Relaxed structures from a DFT study of S on N's site in ScAl7N8 (Cm)

They can include metastable forms and reference structures, such as a clean host or a free molecule. Learned potentials proposed many of the starting structures, and made any amorphous part.

A periodic cell (Al28N31SSc4, charge +1), relaxed in r2SCAN:
64
Lattice="-5.0116 6.3218 5.4805 5.0116 6.3218 -5.4805 -5.0257 6.3218 -5.484" pbc="T T T"
Al 0.027 11.053 -8.223
N -0.627 9.48 -7.466
Al -2.489 9.487 -7.38
Al -2.449 12.648 -7.296
Al -2.523 15.799 -7.315
N -0.524 12.616 -7.249
Sc -4.869 18.71 -5.654
Al -4.846 9.686 -5.623
N -2.953 9.509 -5.493
Sc -0.094 9.519 -5.522
N 1.98 9.493 -5.497
Sc -5.028 12.668 -5.469
N -2.96 12.654 -5.476
N -3.047 15.815 -5.458
Al -4.998 15.775 -5.436
Al 2.142 7.879 -4.553
N -0.53 7.819 -4.486
S -5.64 7.946 -4.525
Al -2.443 7.892 -4.532
N -5.601 10.97 -4.515
Al -2.453 11.112 -4.523
N -0.589 11.168 -4.486
Al -2.464 14.217 -4.534
N -5.62 14.314 -4.489
N -5.621 17.275 -4.493
Al 0.043 4.795 -2.756
Al 0.033 11.066 -2.765
N -3.083 4.736 -2.722
N 1.946 4.771 -2.731
N -3.015 7.915 -2.697
Al -0.012 7.894 -2.687
N 1.889 7.886 -2.687
Al -4.982 11.026 -2.749
N -3.084 11.04 -2.732
Al -4.972 14.241 -2.747
N -3.071 14.243 -2.726
Al -4.87 7.895 -2.467
N -0.652 12.634 -1.982
N -0.524 3.197 -1.871
N -0.621 6.318 -1.917
N -5.641 9.482 -1.905
N -5.532 12.637 -1.871
Al -7.421 12.652 -1.872
Al -2.453 3.165 -1.824
Al -2.486 6.298 -1.819
Al -2.423 9.508 -1.806
N -0.519 9.508 -1.802
Al -2.533 12.641 -1.846
N -3.024 6.315 0.027
Sc -5.013 9.504 0.036
N -2.949 9.48 0.003
N -7.862 12.644 -0.017
Al -5.062 12.618 -0.015
N -3.128 12.599 -0.017
Al -4.97 6.318 0.067
Al -2.47 4.707 0.936
Al -2.471 7.915 0.944
Al -2.473 11.061 0.932
N -5.596 7.819 0.984
Al -7.459 11.063 0.966
N -5.606 11.163 0.996
Al -4.991 7.889 2.744
N -3.068 4.751 2.759
N -3.084 7.89 2.754

A periodic cell (Al28N31SSc4, charge -1), relaxed in r2SCAN:
64
Lattice="-5.0116 6.3218 5.4805 5.0116 6.3218 -5.4805 -5.0257 6.3218 -5.484" pbc="T T T"
Al 0.013 11.053 -8.235
N -0.626 9.48 -7.492
Al -2.493 9.503 -7.376
Al -2.449 12.642 -7.296
N -0.524 12.632 -7.277
Al -4.782 9.973 -5.745
N -2.858 6.312 -5.464
N -2.833 9.451 -5.476
Sc -0.191 9.513 -5.519
N 1.904 9.507 -5.487
N -2.873 12.725 -5.473
Al -0.029 6.286 -5.434
Al -5 15.765 -5.432
N -3.045 15.834 -5.432
Al 2.173 7.908 -4.558
S -5.605 8.095 -4.574
Al -2.487 11.121 -4.567
N -0.508 7.805 -4.468
Al -2.421 7.875 -4.508
N -0.604 11.186 -4.473
Al -2.457 14.246 -4.517
N -5.619 14.296 -4.499
N -5.593 17.29 -4.523
N -5.728 10.991 -4.392
N 2.023 4.781 -2.79
Al -4.998 14.223 -2.765
N -3.107 4.743 -2.706
N -3.061 7.93 -2.697
Al -0.004 7.914 -2.688
N 1.902 7.903 -2.685
Al -5.021 11.041 -2.715
N -3.107 11.045 -2.741
Al 0.006 11.07 -2.747
N -3.11 14.228 -2.729
Al 0.087 4.79 -2.544
Al -4.916 7.922 -2.505
N -0.703 6.411 -1.952
N -0.67 12.621 -1.965
N -0.625 3.089 -1.908
Al -2.547 12.645 -1.855
Al -2.496 3.148 -1.811
Al -2.527 6.322 -1.808
Al -7.537 9.49 -1.802
N -5.646 9.49 -1.841
Al -2.439 9.505 -1.818
N -0.534 9.511 -1.806
N -5.544 12.647 -1.805
Al -7.429 12.654 -1.837
Sc 0.049 6.224 -0.067
Sc -9.902 12.473 -0.139
N -3.079 6.323 0.032
N -2.933 9.485 -0.002
N -3.106 12.615 -0.019
Al -5.009 6.329 0.056
Sc -4.996 9.527 0.099
Al -2.453 7.899 0.938
Al -2.444 11.069 0.907
Al -2.532 4.719 0.964
N -5.588 7.825 0.989
Al -7.437 11.072 1.007
N -5.577 11.17 1.095
Al -5.011 7.874 2.749
N -3.112 4.761 2.81
N -3.088 7.884 2.761

A periodic cell (Al28N31SSc4, charge -3), relaxed in r2SCAN:
64
Lattice="-5.0116 6.3218 5.4805 5.0116 6.3218 -5.4805 -5.0257 6.3218 -5.484" pbc="T T T"
Al 0.011 11.029 -8.273
N -0.612 9.437 -7.551
Al -2.462 9.51 -7.433
Al -2.504 12.628 -7.287
Al -2.549 15.782 -7.284
N -0.629 12.43 -7.23
N -2.675 9.683 -5.552
Sc -4.74 6.4 -5.536
Al -4.735 9.298 -5.51
N 1.866 9.48 -5.503
Sc -0.251 9.636 -5.547
N -3.038 12.688 -5.459
Al -5.038 15.827 -5.468
N -3.098 15.797 -5.442
Al -2.548 7.934 -4.68
N -0.448 7.838 -4.532
Al 1.849 7.853 -4.522
N -5.512 10.782 -4.524
Al -2.379 11.224 -4.522
Al -2.516 14.225 -4.505
N -5.579 14.302 -4.54
N -5.572 17.358 -4.547
N -0.515 11.328 -4.447
S -5.996 7.834 -4.21
N 1.914 4.764 -2.769
N -2.98 7.912 -2.795
Al -4.965 10.978 -2.762
Al -4.963 14.212 -2.786
N -3.09 4.721 -2.737
Al 0.018 4.74 -2.745
Al -0.107 7.892 -2.679
N -3.059 11.053 -2.737
Al 0.039 11.114 -2.727
N -3.089 14.229 -2.688
N 1.747 7.885 -2.585
Al -4.845 7.842 -2.177
N -0.651 6.288 -1.951
N -5.534 12.615 -1.961
N -5.697 9.551 -1.858
Al -7.404 12.609 -1.937
N -0.637 12.631 -1.854
Al -2.475 3.156 -1.775
N -0.548 3.198 -1.783
Al -2.511 6.301 -1.833
Al -2.438 9.496 -1.829
N -0.551 9.525 -1.839
Al -2.53 12.639 -1.789
N -7.645 12.547 -0.078
Sc -0.098 6.231 0.009
Al -4.872 6.518 0.01
Sc -4.913 9.336 0.028
N -2.821 9.532 0.013
Al -5.207 12.549 -0.039
N -3.254 12.569 -0.042
N -2.817 6.213 0.066
Al -2.407 4.578 0.942
Al -2.437 7.902 0.884
Al -2.434 11.135 0.906
Al -7.424 10.994 0.951
N -5.592 11.071 1.016
N -5.7 7.833 1.16
N -3.071 4.715 2.746
N -3.071 7.882 2.714
Al -5.003 7.902 2.855

A periodic cell (Al28N31SSc4, charge -2, atomic moments summing to 0.5 μB), relaxed in r2SCAN:
64
Lattice="-5.0116 6.3218 5.4805 5.0116 6.3218 -5.4805 -5.0257 6.3218 -5.484" pbc="T T T"
Al 0.019 11.04 -8.246
N -0.624 9.471 -7.495
Al -2.49 9.502 -7.381
Al -2.458 12.629 -7.306
N -0.565 12.56 -7.305
Al -2.55 15.825 -7.288
Al -4.777 9.969 -5.722
N -2.815 9.456 -5.481
Sc -0.186 9.537 -5.518
N 1.912 9.502 -5.481
N -2.891 12.739 -5.481
Al -0.02 6.263 -5.432
Al -5.012 15.769 -5.448
N -3.067 15.829 -5.435
Al -2.477 11.141 -4.58
N -0.5 7.803 -4.494
Al -2.41 7.87 -4.522
Al 2.212 7.914 -4.547
S -5.568 8.109 -4.46
N -0.592 11.231 -4.493
Al -2.479 14.249 -4.506
N -5.606 14.295 -4.5
N -5.582 17.291 -4.531
N -5.727 11.003 -4.399
N 2.01 4.766 -2.799
Al -0.004 11.09 -2.758
Al -5.001 14.219 -2.764
N -3.095 4.732 -2.714
N -3.019 7.926 -2.725
Al -0.011 7.908 -2.71
N 1.888 7.9 -2.685
Al -5.03 11.056 -2.72
N -3.105 11.05 -2.747
N -3.121 14.226 -2.712
Al 0.083 4.767 -2.567
Al -4.866 7.934 -2.288
N -0.69 6.393 -1.975
N -0.624 3.082 -1.866
N -5.712 9.566 -1.866
N -0.67 12.617 -1.93
Al -2.493 3.144 -1.801
Al -2.516 6.323 -1.82
Al -2.434 9.496 -1.824
N -0.528 9.512 -1.83
Al -7.435 12.645 -1.841
Al -2.546 12.642 -1.846
N -5.548 12.658 -1.807
Sc 0.041 6.22 -0.085
Sc -9.909 12.51 -0.101
N -3.036 6.307 0.03
Al -4.984 6.423 0.011
Sc -4.96 9.418 0.039
N -2.872 9.499 0.002
N -7.869 12.624 0.008
N -3.091 12.624 -0.01
Al -2.441 7.897 0.926
Al -2.435 11.071 0.906
Al -2.529 4.718 0.965
Al -7.416 11.054 0.99
N -5.643 7.817 1.069
N -5.56 11.133 1.076
N -3.131 4.77 2.795
Al -5.019 7.871 2.778
N -3.089 7.883 2.757

A periodic cell (Al28N31SSc4, atomic moments summing to 0.5 μB), relaxed in r2SCAN:
64
Lattice="-5.0116 6.3218 5.4805 5.0116 6.3218 -5.4805 -5.0257 6.3218 -5.484" pbc="T T T"
Al 0.026 11.044 -8.235
N -0.622 9.47 -7.487
Al -2.483 9.484 -7.382
Al -2.444 12.639 -7.298
N -0.52 12.619 -7.273
Al -2.52 15.8 -7.298
Al -4.806 9.87 -5.701
Sc -4.883 18.749 -5.631
N -2.9 9.487 -5.49
Sc -0.133 9.512 -5.528
N 1.945 9.494 -5.496
N -2.905 12.68 -5.474
Al -4.997 15.759 -5.439
N -3.043 15.816 -5.447
Al 2.18 7.89 -4.558
S -5.603 8.039 -4.573
N -0.525 7.812 -4.487
Al -2.439 7.887 -4.527
Al -2.455 11.114 -4.54
N -0.586 11.17 -4.48
Al -2.457 14.222 -4.529
N -5.606 14.284 -4.507
N -5.609 17.273 -4.511
N -5.676 10.974 -4.435
N 1.981 4.766 -2.757
Al 0.024 11.062 -2.755
Al -4.98 14.22 -2.766
N -3.092 4.732 -2.723
Al 0.06 4.789 -2.661
N -3.042 7.92 -2.702
Al -0.004 7.902 -2.7
N 1.901 7.889 -2.692
Al -4.999 11.029 -2.725
N -3.09 11.037 -2.736
N -3.085 14.229 -2.73
Al -4.898 7.903 -2.505
N -0.668 6.363 -1.957
N -0.655 12.622 -1.97
N -0.572 3.138 -1.902
N -5.639 9.476 -1.872
Al -7.423 12.645 -1.854
Al -2.471 3.151 -1.822
Al -2.509 6.306 -1.823
Al -2.428 9.499 -1.814
N -0.524 9.501 -1.809
N -5.536 12.639 -1.835
Al -2.536 12.638 -1.85
N -3.051 6.314 0.021
Sc 0.031 6.253 -0.044
N -2.934 9.472 0
N -7.869 12.636 -0.002
Al -5.046 12.612 0.015
N -3.109 12.604 -0.016
Al -4.985 6.317 0.054
Sc -4.999 9.509 0.068
Al -2.504 4.71 0.95
Al -2.45 7.895 0.936
Al -2.461 11.056 0.921
N -5.587 7.813 0.984
Al -7.444 11.062 0.979
N -5.588 11.164 1.041
Al -4.997 7.875 2.744
N -3.088 4.75 2.785
N -3.08 7.879 2.753

A periodic cell (Al56N63SSc8, charge +1), relaxed in r2SCAN:
128
Lattice="-10.0372 -6.3218 -0.0035 10.0372 -6.3218 0.0035 0.0141 -6.3218 10.9645" pbc="T T T"
N -2.942 -9.541 0.007
Al 0.044 -9.499 0.015
N 1.971 -9.473 0.009
Sc 5.013 -9.483 0.01
Al -5.516 -6.321 0.023
S -3.113 -6.322 0.021
Sc -0.049 -6.322 0.001
N 2.025 -6.322 0.001
Al 5.035 -6.322 0.03
N 6.987 -6.322 0.014
N 1.971 -3.171 0.009
Sc 5.013 -3.161 0.01
N -2.942 -3.103 0.007
Al 0.045 -3.145 0.015
Al -2.46 -11.099 0.946
Al 2.536 -7.88 0.948
Al 7.577 -7.866 0.949
Al 2.536 -4.764 0.948
N -0.568 -10.991 0.985
Al 2.496 -11.019 0.988
N -0.538 -8.028 1.012
Al -7.541 -7.947 0.984
N -5.678 -7.856 1.026
N 4.42 -7.809 0.987
N -5.678 -4.787 1.026
N 4.421 -4.834 0.987
N -0.537 -4.616 1.012
N -0.568 -1.652 0.985
Al -2.371 -8.16 1.095
Al -2.37 -4.483 1.095
Al 5.04 -7.882 2.748
Al 5.04 -4.761 2.748
N -3.081 -11.081 2.755
Al 0.013 -11.048 2.764
N 1.913 -11.045 2.783
Al -10.024 -7.917 2.76
N -8.125 -7.921 2.779
Al -5.002 -7.89 2.759
N -3.088 -7.916 2.799
Al 0.057 -7.925 2.777
N 1.949 -7.917 2.768
N 6.957 -7.884 2.758
Al -5.002 -4.753 2.759
N -3.088 -4.727 2.799
Al 0.057 -4.719 2.777
N 1.949 -4.726 2.768
N -5.65 -6.322 3.544
N 4.393 -6.322 3.548
N -0.643 -9.483 3.551
Al 2.514 -6.322 3.65
N -0.643 -3.161 3.551
Al -2.446 -12.643 3.662
N -0.534 -12.643 3.67
Al 2.5 -12.644 3.651
Al -7.455 -9.485 3.667
N -5.543 -9.486 3.668
Al -2.524 -9.505 3.681
Al 2.582 -9.481 3.671
N 4.494 -9.478 3.671
Al 7.514 -9.46 3.685
Al -2.437 -6.322 3.669
N -0.521 -6.322 3.662
N -2.955 -12.644 5.481
Al 0.036 -12.644 5.512
N 1.989 -12.644 5.505
Sc 5.01 -12.644 5.488
N -7.969 -9.48 5.483
Al -4.996 -9.483 5.515
N -3.045 -9.478 5.505
Sc 0.001 -9.481 5.482
N 2.068 -9.486 5.486
Al 5.041 -9.482 5.518
N 6.992 -9.487 5.509
N -2.957 -6.322 5.482
Al 0.029 -6.322 5.516
N 1.982 -6.322 5.502
Sc 5.007 -6.322 5.483
Sc 0.001 -3.163 5.482
Al -2.466 -14.23 6.39
Al 2.561 -14.238 6.43
Al -2.466 -11.057 6.391
Al 7.563 -11.081 6.433
Al -7.49 -11.046 6.419
Al 2.561 -11.05 6.43
Al -2.474 -7.884 6.43
Al 2.547 -7.92 6.423
N -0.584 -14.134 6.467
N -0.584 -11.153 6.467
N -5.61 -10.97 6.468
N 4.441 -10.97 6.48
N -5.596 -7.995 6.476
N 4.427 -7.995 6.471
N -0.592 -7.81 6.47
N -0.592 -4.834 6.469
N -3.08 -14.258 8.194
Al 0.064 -14.222 8.216
N 1.958 -14.215 8.239
N -8.117 -11.064 8.226
Al 0.064 -11.066 8.216
N 1.957 -11.073 8.239
N 6.963 -11.051 8.246
Al -4.996 -11.045 8.221
N -3.08 -11.03 8.194
Al 5.052 -11.046 8.239
Al -4.985 -7.919 8.236
N -3.075 -7.914 8.243
Al 0.018 -7.889 8.225
N 1.92 -7.903 8.229
Al 5.041 -7.921 8.224
Al 0.018 -4.755 8.225
Al -2.413 -12.644 8.846
N -0.575 -12.644 8.993
N -5.634 -9.489 9.037
N 4.404 -9.476 9.041
N -0.613 -6.322 9.042
Al -2.431 -15.811 9.136
N -0.52 -15.799 9.144
Al 2.519 -15.806 9.123
Al -7.502 -12.644 9.064
N -5.604 -12.644 9.095
Al 2.579 -12.644 9.144
Al 7.533 -12.644 9.131
Al -2.431 -9.477 9.136
N -0.519 -9.489 9.144
Al 2.519 -9.482 9.123
N 4.496 -12.644 9.152
Sc -9.966 -12.644 10.952
N -7.849 -12.644 10.959

A periodic cell (Al28N31SSc4, charge +1), relaxed in HSE06:
64
Lattice="-5.0116 6.3218 5.4805 5.0116 6.3218 -5.4805 -5.0257 6.3218 -5.484" pbc="T T T"
Al 0.041 11.04 -8.175
N -0.63 9.468 -7.403
Al -2.516 9.45 -7.292
Al -2.443 12.642 -7.313
N -0.536 12.642 -7.31
Al -0.471 6.321 -5.459
S 1.907 6.32 -5.465
Al -4.981 9.505 -5.472
N -3.057 9.478 -5.475
Sc 0.01 9.46 -5.478
N 2.08 9.522 -5.477
Sc -5.01 12.642 -5.49
N -2.949 12.642 -5.492
Al -4.981 15.779 -5.473
N -3.056 15.806 -5.476
Al -2.464 11.055 -4.59
Al -2.464 14.23 -4.591
Al -2.54 7.931 -4.498
N -0.67 7.855 -4.463
N -5.526 8.006 -4.48
N -5.606 10.982 -4.508
N -0.585 11.137 -4.521
N -5.605 14.302 -4.509
N -5.526 17.277 -4.48
Al 2.672 8.153 -4.388
N -3.079 11.027 -2.782
Al 0.041 11.055 -2.764
N -3.079 14.257 -2.782
N -3.084 4.724 -2.688
N 1.942 4.72 -2.684
Al 0.021 4.754 -2.732
Al -4.971 7.922 -2.694
N -3.084 7.916 -2.688
Al 0.021 7.887 -2.732
N 1.941 7.919 -2.685
Al -4.999 11.048 -2.748
Al -4.999 14.236 -2.749
Al -2.41 12.642 -2.132
N -0.564 12.642 -1.969
N -0.609 6.32 -1.932
N -5.642 9.494 -1.922
Al -7.519 12.642 -1.891
N -5.615 12.642 -1.871
Al -2.428 3.154 -1.825
N -0.522 3.152 -1.826
Al -2.498 6.32 -1.833
Al -7.528 9.512 -1.812
Al -2.429 9.486 -1.825
N -0.523 9.489 -1.826
Al -4.991 6.32 0.018
N -3.041 6.32 0.007
N -2.931 9.44 0.004
Sc -5.002 9.502 0.003
N -7.917 12.642 -0.007
Al -2.458 4.766 0.928
Al -2.458 7.874 0.928
N -5.596 7.825 0.96
Al -7.552 11.031 0.983
N -5.682 11.107 1.018
Al -2.339 10.809 1.093
N -3.078 4.74 2.733
Al -4.97 7.907 2.716
N -3.078 7.901 2.733
Sc -5.009 6.32 5.47

A periodic cell (Al28N31SSc4, net moment 1 μB), relaxed in HSE06:
64
Lattice="-5.0116 6.3218 5.4805 5.0116 6.3218 -5.4805 -5.0257 6.3218 -5.484" pbc="T T T"
Al 0.022 11.036 -8.16
N -0.633 9.461 -7.374
Al -2.515 9.446 -7.282
Al -2.438 12.638 -7.306
N -0.533 12.642 -7.288
N -2.757 6.347 -5.487
Al -0.619 6.331 -5.466
S 1.863 6.321 -5.463
Al -4.979 9.493 -5.469
N -3.055 9.486 -5.469
Sc 0.025 9.464 -5.452
N 2.096 9.514 -5.485
N -2.944 12.635 -5.488
Sc -5.008 12.667 -5.492
N -3.016 15.778 -5.478
Al -4.954 15.869 -5.501
Al -2.45 11.056 -4.576
Al -2.455 14.215 -4.586
Al -2.54 7.95 -4.487
N -0.665 7.871 -4.451
N -5.508 8.001 -4.486
N -5.592 10.993 -4.529
N -0.569 11.136 -4.484
N -5.601 14.339 -4.527
Al 2.692 8.128 -4.407
N -5.594 17.263 -4.418
Al -5.005 11.048 -2.761
N -3.087 11.026 -2.78
Al -5.011 14.249 -2.761
N -3.094 14.262 -2.791
N -3.096 4.722 -2.698
N 1.928 4.716 -2.667
Al 0.015 4.753 -2.729
Al -4.974 7.913 -2.713
N -3.093 7.912 -2.686
Al 0.022 7.881 -2.736
N 1.951 7.912 -2.693
Al 0.062 11.065 -2.677
Al -2.444 12.649 -2.117
N -0.62 12.678 -2.005
N -0.615 6.316 -1.934
N -5.64 9.492 -1.939
Al -7.519 12.623 -1.908
N -5.613 12.645 -1.899
Al -2.43 3.15 -1.834
N -0.526 3.155 -1.829
Al -2.502 6.319 -1.841
Al -7.522 9.508 -1.824
Al -2.439 9.48 -1.82
N -0.549 9.452 -1.838
Sc 0.021 12.537 -0.063
Al -4.984 6.312 0.04
N -3.031 6.322 0.005
N -2.962 9.443 0.006
Sc -5.028 9.507 -0.007
Al -2.442 4.759 0.909
Al -2.452 7.889 0.922
N -5.589 7.824 0.955
Al -7.556 11.019 0.966
N -5.682 11.104 1.027
Al -2.383 10.82 1.098
N -3.049 4.728 2.699
Al -4.981 7.911 2.713
N -3.083 7.896 2.735

A periodic cell (Al28N31SSc4, charge -1, net moment 2 μB), relaxed in HSE06:
64
Lattice="-5.0116 6.3218 5.4805 5.0116 6.3218 -5.4805 -5.0257 6.3218 -5.484" pbc="T T T"
Al 0.068 11.017 -8.15
N -0.625 9.45 -7.374
Al -2.405 12.642 -7.386
Al -2.508 9.455 -7.304
N -0.498 12.642 -7.3
N -3.022 6.32 -5.48
Al -0.462 6.32 -5.466
Sc 0.034 9.399 -5.461
Al -4.959 9.537 -5.468
N -3.044 9.498 -5.493
N 2.108 9.506 -5.459
Sc -4.961 12.642 -5.499
N -2.898 12.642 -5.528
Al -4.959 15.747 -5.468
N -3.044 15.786 -5.493
Sc 4.625 6.32 -5.443
Al -2.431 11.052 -4.611
Al -2.431 14.232 -4.611
Al -2.626 7.899 -4.513
N -5.593 11.022 -4.505
N -0.555 11.115 -4.54
N -5.593 14.262 -4.505
N -0.742 7.835 -4.448
N -5.45 8.137 -4.413
Al 2.74 8.093 -4.401
N -5.449 17.147 -4.413
N -3.077 11.028 -2.811
Al 0.053 11.055 -2.77
N -3.077 14.255 -2.811
N -3.066 4.713 -2.653
N 1.929 4.712 -2.705
Al 0.007 4.759 -2.746
Al -4.944 7.945 -2.67
N -3.066 7.927 -2.653
Al 0.007 7.881 -2.746
N 1.929 7.928 -2.705
Al -5.004 11.062 -2.734
Al -5.004 14.223 -2.734
Al -2.397 12.642 -2.153
N -0.566 12.642 -2.065
N -0.606 6.32 -1.924
N -5.637 9.512 -1.894
N -5.677 12.642 -1.874
Al -2.413 3.13 -1.808
N -0.511 3.156 -1.828
Al -2.492 6.32 -1.821
Al -7.52 9.507 -1.824
Al -2.413 9.51 -1.808
N -0.511 9.484 -1.828
Al -7.589 12.642 -1.839
S -3.16 12.642 -0.052
Al -4.977 6.32 0.025
N -3.033 6.32 0.02
N -2.904 9.456 0.021
Sc -4.978 9.563 0.019
Al -2.445 4.758 0.934
N -5.567 7.847 0.94
Al -2.445 7.882 0.934
Al -7.638 11.063 0.967
N -5.753 11.127 1.032
Al -2.272 10.87 1.079
N -3.074 4.734 2.73
Al -4.959 7.907 2.711
N -3.074 7.906 2.73

A periodic cell (Al28N31SSc4, charge -3, net moment 2 μB), relaxed in HSE06:
64
Lattice="-5.0116 6.3218 5.4805 5.0116 6.3218 -5.4805 -5.0257 6.3218 -5.484" pbc="T T T"
Al 0.064 11.017 -8.104
N -0.622 9.434 -7.375
Al -2.409 12.639 -7.427
Al -2.505 9.486 -7.344
N -0.5 12.651 -7.286
Sc 0.04 9.342 -5.454
Al -4.945 9.539 -5.466
N -3.037 9.549 -5.524
Sc -4.939 12.631 -5.489
N -2.879 12.644 -5.542
Al -4.98 15.735 -5.499
N -3.078 15.717 -5.535
Al -0.924 6.276 -5.437
N 2.122 9.392 -5.42
Al 2.816 7.747 -4.558
Al -2.408 11.079 -4.599
N -0.527 11.1 -4.585
Al -2.405 14.219 -4.6
Al -2.745 7.974 -4.469
N -5.586 11.003 -4.505
N -5.575 14.263 -4.525
N -0.853 7.862 -4.424
N -5.248 8.105 -4.406
N -5.238 17.18 -4.416
Al -0.008 4.755 -2.751
Al 0.021 7.863 -2.782
N 1.948 7.899 -2.768
Al 0.058 11.03 -2.81
N -3.034 11.057 -2.815
Al -4.999 14.204 -2.753
N -3.056 14.212 -2.788
N 1.938 4.72 -2.747
Al -4.982 11.106 -2.712
N -3.059 7.932 -2.581
Al -4.934 7.965 -2.624
N -3.089 4.688 -2.543
N -0.436 12.645 -2.124
Al -7.659 12.647 -1.956
N -5.805 12.678 -1.995
N -0.589 6.322 -1.91
Al -7.508 9.46 -1.858
N -5.619 9.54 -1.866
N -0.488 9.471 -1.862
Al -2.327 12.643 -1.853
Al -2.401 3.064 -1.761
N -0.5 3.155 -1.81
Al -2.476 6.312 -1.788
Al -2.382 9.552 -1.786
S -3.8 12.302 -0.161
Al -4.957 6.34 0.029
N -2.797 9.491 0.044
Sc -4.891 9.716 0.04
N -7.916 12.634 -0.028
Sc -0.208 12.649 -0.026
N -3.01 6.302 0.054
Al -2.435 4.677 0.931
N -5.533 7.906 0.89
Al -2.422 7.912 0.928
Al -7.818 10.955 1.029
Al -2.192 11.159 0.95
N -5.959 11.04 1.138
N -3.081 4.685 2.707
Al -4.963 7.942 2.667
N -3.093 7.952 2.699

A periodic cell (Al28N31SSc4, charge -2, net moment 1 μB), relaxed in HSE06:
64
Lattice="-5.0116 6.3218 5.4805 5.0116 6.3218 -5.4805 -5.0257 6.3218 -5.484" pbc="T T T"
Al 0.052 11.028 -8.143
N -0.632 9.453 -7.396
Al -2.408 12.653 -7.415
Al -2.515 9.465 -7.33
N -0.497 12.651 -7.292
Sc 4.824 6.39 -5.45
Sc 0.037 9.378 -5.468
N -3.026 9.534 -5.516
Al -4.94 9.555 -5.455
Sc -4.947 12.635 -5.49
N -2.884 12.652 -5.543
Al -4.991 15.738 -5.5
N -3.084 15.75 -5.524
N 2.107 9.41 -5.425
Al -2.407 11.079 -4.617
N -0.531 11.114 -4.567
Al -2.414 14.233 -4.619
Al 2.816 7.791 -4.539
Al -2.68 7.967 -4.476
N -5.589 11.015 -4.491
N -5.582 14.265 -4.523
N -5.364 17.203 -4.465
N -0.786 7.846 -4.448
N -5.269 8.137 -4.39
Al 0.029 7.865 -2.776
N 1.946 7.91 -2.758
N -3.029 11.043 -2.836
Al 0.05 11.028 -2.795
Al -5.014 14.224 -2.761
N -3.078 14.244 -2.812
N 1.923 4.714 -2.707
Al -0.011 4.752 -2.734
Al -4.978 11.095 -2.701
N -3.098 4.689 -2.594
N -3.052 7.917 -2.607
Al -4.931 7.967 -2.621
N -0.527 12.605 -2.041
N -5.768 12.691 -1.96
Al -2.393 12.688 -1.992
N -0.596 6.321 -1.913
Al -7.511 9.473 -1.853
N -5.621 9.535 -1.855
N -0.502 9.471 -1.86
Al -7.626 12.644 -1.935
Al -2.409 3.08 -1.763
N -0.508 3.152 -1.802
Al -2.482 6.303 -1.798
Al -2.395 9.51 -1.809
S -3.682 12.155 -0.243
Al -4.961 6.339 0.026
N -3.017 6.295 0.04
N -2.786 9.466 0.039
Sc -4.88 9.687 0.041
N -7.899 12.639 -0.015
Al -5.845 12.602 0.022
Al -2.441 4.688 0.936
N -5.543 7.888 0.92
Al -2.429 7.886 0.93
Al -7.733 10.973 1.012
N -5.892 11.067 1.12
Al -2.236 11.083 1.069
N -3.085 4.706 2.72
Al -4.989 7.911 2.702
N -3.113 7.923 2.712

A periodic cell (Al28N31SSc4, charge +1), relaxed in DD-RSH-CAM:
64
Lattice="-5.0116 6.3218 5.4805 5.0116 6.3218 -5.4805 -5.0257 6.3218 -5.484" pbc="T T T"
Al 0.041 11.037 -8.179
N -0.631 9.468 -7.405
Al -2.516 9.45 -7.293
Al -2.437 12.642 -7.315
N -0.531 12.642 -7.311
N -2.906 6.321 -5.482
Al -0.483 6.32 -5.458
S 1.921 6.32 -5.467
Al -4.982 9.507 -5.469
N -3.058 9.48 -5.476
Sc 0.008 9.461 -5.478
N 2.081 9.527 -5.476
Sc -5.009 12.642 -5.491
N -2.947 12.642 -5.497
Al -4.982 15.777 -5.468
N -3.058 15.803 -5.475
Al -2.462 11.057 -4.592
Al -2.462 14.226 -4.592
Al -2.539 7.935 -4.497
N -0.675 7.851 -4.464
N -5.535 8.012 -4.479
N -5.606 10.982 -4.507
N -0.585 11.14 -4.517
N -5.606 14.302 -4.506
N -5.535 17.272 -4.479
Al 2.669 8.161 -4.389
N -3.076 11.03 -2.784
Al 0.043 11.059 -2.763
N -3.076 14.254 -2.784
N -3.086 4.722 -2.69
N 1.942 4.718 -2.689
Al 0.018 4.755 -2.736
Al -4.971 7.925 -2.699
N -3.086 7.918 -2.69
Al 0.019 7.885 -2.736
N 1.942 7.923 -2.688
Al -4.999 11.047 -2.749
Al -4.999 14.237 -2.748
Al -2.41 12.642 -2.134
N -0.568 12.642 -1.97
N -0.612 6.32 -1.935
N -5.642 9.494 -1.924
Al -7.513 12.642 -1.886
N -5.615 12.642 -1.867
Al -2.424 3.156 -1.825
N -0.52 3.151 -1.826
Al -2.5 6.32 -1.836
Al -7.527 9.513 -1.812
Al -2.423 9.485 -1.825
N -0.518 9.489 -1.825
Al -4.992 6.32 0.02
N -3.038 6.32 0.009
N -2.93 9.436 0.004
Sc -5.003 9.501 0.003
Al -2.456 4.767 0.931
Al -2.456 7.874 0.931
N -5.597 7.823 0.963
Al -7.551 11.028 0.983
N -5.686 11.111 1.016
Al -2.343 10.801 1.092
N -3.078 4.744 2.737
Al -4.969 7.903 2.717
N -3.078 7.896 2.737
Sc -5.01 6.32 5.476
